Relaxed structures: In0.125Ga0.875As0.1875Sb0.8125/In0.25Al0.1875Ga0.5625As0.25Sb0.75 on GaSb(001)

Each layer is strained to the substrate's lattice, and an alloy is one quasirandom cell.

Bulk In0.25Al0.1875Ga0.5625As0.25Sb0.75, strained in its (001) plane (3 Al, 4 As, 9 Ga, 4 In and 12 Sb atoms), relaxed in r2SCAN+rVV10:
32
Lattice="8.6394 0 0 0 8.6394 0 0 0 12.2162" pbc="T T T"
Al 0.022 0.113 0.606
Ga 0.027 4.226 0.607
Ga 4.309 0.017 0.718
Ga 4.311 4.302 0.707
Sb 6.515 0.126 2.215
Sb 6.52 4.204 2.158
Sb 2.137 4.357 2.165
Sb 2.136 8.584 2.214
Ga 2.138 6.44 3.74
In 6.484 6.454 3.788
In 2.075 2.181 3.868
Al 6.597 2.204 3.913
Sb 4.385 2.248 5.403
As 8.586 2.265 5.412
Sb 0.115 6.393 5.384
Sb 4.19 6.389 5.393
In 0.086 0.088 6.912
Ga 0.092 4.245 6.922
In 4.202 0.012 7.028
Ga 4.199 4.3 7.021
As 2.117 4.274 8.426
Sb 6.496 4.302 8.41
As 2.105 0.032 8.592
Sb 6.503 0.014 8.57
Ga 2.132 6.445 9.814
Ga 2.079 2.185 9.894
Ga 6.498 6.437 9.937
Al 6.597 2.196 10.05
As 0.057 2.18 11.394
Sb 4.283 2.171 11.398
Sb 0.015 6.461 11.403
Sb 4.306 6.466 11.398

A superlattice of the two layers (5 Al, 10 As, 33 Ga, 10 In and 38 Sb atoms), relaxed in r2SCAN:
96
Lattice="8.6394 0 0 0 8.6394 0 0 0 36.4686" pbc="T T T"
In 8.599 0.104 0.677
Ga 8.598 4.208 0.69
Ga 4.35 0.003 0.868
Ga 4.339 4.31 0.858
Sb 2.092 4.193 2.248
Sb 2.179 0.121 2.328
Sb 6.532 4.325 2.355
Sb 6.46 8.619 2.441
Ga 2.058 2.178 3.933
Ga 6.572 2.172 3.907
In 2.042 6.459 3.868
Ga 6.58 6.454 3.945
Sb 4.32 2.172 5.337
As 8.628 2.16 5.339
Sb 4.382 6.47 5.421
As 8.555 6.476 5.42
Ga 8.617 0.012 6.722
Ga 8.617 4.306 6.719
Ga 4.327 0.038 6.883
Ga 4.326 4.285 6.874
Sb 2.112 0.017 8.319
Sb 6.518 0.03 8.345
Sb 2.126 4.306 8.291
Sb 6.503 4.293 8.316
Ga 2.162 6.464 9.8
Ga 6.476 6.464 9.804
Ga 2.069 2.181 9.867
Ga 6.574 2.181 9.882
As 8.636 2.252 11.247
Sb 4.331 2.16 11.338
Sb 0.001 6.389 11.279
Sb 4.32 6.476 11.362
In 8.63 0.108 12.755
Ga 8.632 4.206 12.755
Ga 4.344 0.018 12.893
Ga 4.338 4.298 12.895
Sb 2.115 4.227 14.325
Sb 2.206 0.089 14.403
Sb 6.536 4.292 14.384
Sb 6.454 0.015 14.467
Ga 6.582 6.457 15.929
Ga 2.076 2.177 15.967
Ga 6.564 2.174 15.976
In 2.066 6.461 15.991
As 0.006 2.154 17.374
Sb 4.314 2.172 17.409
Sb 4.446 6.473 17.488
As 8.514 6.482 17.456
Al 8.605 0.009 18.748
Ga 8.607 4.304 18.734
Ga 4.365 4.289 18.944
Ga 4.365 0.037 18.963
Sb 2.112 4.384 20.277
Sb 2.115 8.563 20.335
Sb 6.547 0.135 20.448
Sb 6.548 4.201 20.387
Ga 2.138 6.442 21.889
In 2.047 2.185 21.966
In 6.486 6.458 21.989
Al 6.63 2.205 22.121
Sb 4.361 2.252 23.524
As 8.615 2.266 23.589
Sb 0.13 6.394 23.55
Sb 4.179 6.391 23.554
In 0.094 0.085 25.071
Ga 0.106 4.249 25.079
In 4.197 0.026 25.17
Ga 4.193 4.293 25.162
Sb 6.499 4.298 26.547
As 2.122 4.276 26.571
As 2.109 0.033 26.741
Sb 6.504 0.019 26.716
Ga 2.134 6.444 27.948
Ga 2.078 2.189 28.025
Ga 6.503 6.434 28.077
Al 6.604 2.201 28.194
As 0.07 2.191 29.536
Sb 4.277 2.174 29.517
Sb 0.029 6.453 29.543
Sb 4.298 6.467 29.516
Al 0.041 0.113 30.94
Ga 4.289 0.017 31.035
Ga 0.05 4.226 30.989
Ga 4.291 4.306 31.03
Sb 6.505 0.12 32.484
Sb 6.489 4.213 32.47
Sb 2.171 4.356 32.563
Sb 2.144 8.586 32.57
Ga 2.176 6.46 34.128
In 6.464 6.474 34.07
Al 6.547 2.182 34.165
In 2.12 2.163 34.262
As 8.514 2.257 35.639
Sb 0.074 6.385 35.671
Sb 4.45 2.153 35.806
Sb 4.251 6.482 35.784
